Relaxed structures from a DFT study of these cases:
- an inhibitor layer of ethanol (bound by EtOH + OH* → C2H5O* + H2O) on amorphous Ta2O5 with 4.7 OH per nm²
- a full inhibitor layer of ethanol (bound by EtOH + OH* → C2H5O* + H2O) on amorphous Ta2O5 with 4.7 OH per nm²

They can include metastable forms and reference structures, such as a clean host or a free molecule. Learned potentials proposed many of the starting structures, and made any amorphous part.

A slab (C10H32O66Ta24), relaxed in r2SCAN+rVV10 with the first 49 atoms held:
132
Lattice="11.1278 0 0 -0.443 11.4116 0 0 0 30" pbc="T T F"
H 3.724 9.519 6
H 2.882 7.387 6.176
O 2.842 9.295 6.318
O 2.924 6.495 6.567
H 0.595 9.244 6.573
H 1.854 0.684 7.546
O 0.745 9.534 7.479
H 6.773 5.905 7.679
O 9.882 7.999 7.74
O 7.698 6.181 7.752
O 4.599 10.291 7.785
O 2.536 0.328 8.125
O 4.84 5.154 8.054
Ta 2.679 9.712 8.248
Ta 3.183 6.081 8.387
O 7.596 0.341 8.471
O 9.711 10.951 8.577
H 5.228 4.593 8.747
O 1.61 5.16 8.701
O 10.525 2.332 8.774
O 10.202 5.142 8.752
Ta 9.133 6.652 8.841
O 3.209 7.957 8.753
Ta 5.841 0.005 9.033
O 1.934 2.64 8.963
Ta 10.502 9.309 9.037
O 4.866 1.625 9.154
Ta 9.224 1.087 9.33
Ta 0.371 3.85 9.551
O 7.918 2.576 9.663
O 1.227 9.525 9.707
Ta 3.028 1.444 9.814
O 8.508 8.423 9.819
O 3.427 10.754 9.916
O -0.254 7.551 10.129
O 3.652 5.793 10.381
O 8.093 5.995 10.474
O 5.946 4.169 10.618
O 5.814 10.594 10.649
Ta 7.89 4.029 10.814
O 9.86 3.814 10.904
O 9.649 0.663 11.041
O 5.704 8.032 10.97
O 10.435 9.963 11.014
O 1.763 1.004 11.234
O 3.557 2.826 11.165
O 1.224 3.877 11.188
Ta 7.494 7.897 11.373
O 2.809 8.551 11.393
Ta 4.319 4.613 11.555
Ta 0.816 8.398 11.562
Ta 4.372 9.522 11.611
Ta -0.197 11.392 12.208
O 1.252 6.755 12.443
O 7.725 9.403 12.457
O 3.783 11.218 12.505
O -0.05 2.017 12.555
O 8.001 3.501 12.582
Ta 1.943 2.726 12.706
O 10.232 8.094 12.749
O 1.004 9.977 12.717
O 2.909 4.626 12.941
O 5.365 5.534 12.888
Ta 10.04 3.583 12.964
O 9.93 5.433 12.995
O 7.692 6.839 13.017
O 4.813 9.009 13.362
O 3.564 2.323 13.673
O 9.717 11.099 13.688
O 1.638 0.881 13.77
O 0.754 3.924 13.794
Ta 3.492 0.402 14.076
Ta 1.741 5.82 14.094
Ta 9.652 7.003 14.093
Ta 8.212 10.154 14.168
O 6.66 11.242 14.213
Ta 6.474 5.967 14.328
O 2.936 7.262 14.396
O 9.399 3.173 14.75
O 0.13 6.599 14.981
O 8.67 8.491 14.973
O 2.924 10.118 14.989
O 6.278 4.291 15.241
O 8.317 5.698 15.176
Ta 4.04 8.571 15.169
O 5.6 7.215 15.295
O 4.837 0.862 15.453
O 2.391 4.972 15.659
H 3.942 3.661 15.817
Ta 8.02 3.778 15.862
Ta 6.541 0.344 16.018
H 1.744 2.416 15.975
O 8.097 10.881 16.107
H 11.104 0.265 16.203
O 5.483 9.755 16.177
O 7.352 2.052 16.271
C 3.107 4.031 16.42
H 0.857 8.895 16.534
C 2.217 2.878 16.844
O 3.42 8.144 16.909
C 10.546 0.328 17.14
H 5.546 9.479 17.099
H 9.423 9.684 17.111
H 10.123 1.332 17.216
C 9.009 10.694 17.191
H 3.523 4.543 17.299
H -0.056 5.272 17.338
H 1.944 6.794 17.302
H 2.814 2.121 17.36
H 1.422 3.213 17.513
O 8.563 4.29 17.574
C 1.202 8.805 17.566
H 8.837 6.324 17.668
C 2.298 7.763 17.67
O 6.431 0.143 17.94
H 1.568 9.782 17.889
H 0.116 0.184 17.968
H 8.438 10.758 18.122
C 9.118 5.428 18.233
H 0.353 8.524 18.193
H 5.441 2.629 18.273
C 10.619 5.293 18.332
H 2.616 7.637 18.712
H 7.639 1.577 18.796
H 10.885 4.379 18.865
H -0.094 6.143 18.877
C 6.703 1.041 19.001
C 5.568 2.03 19.177
H 8.654 5.481 19.222
H 4.632 1.506 19.377
H 6.843 0.453 19.915
H 5.775 2.705 20.011
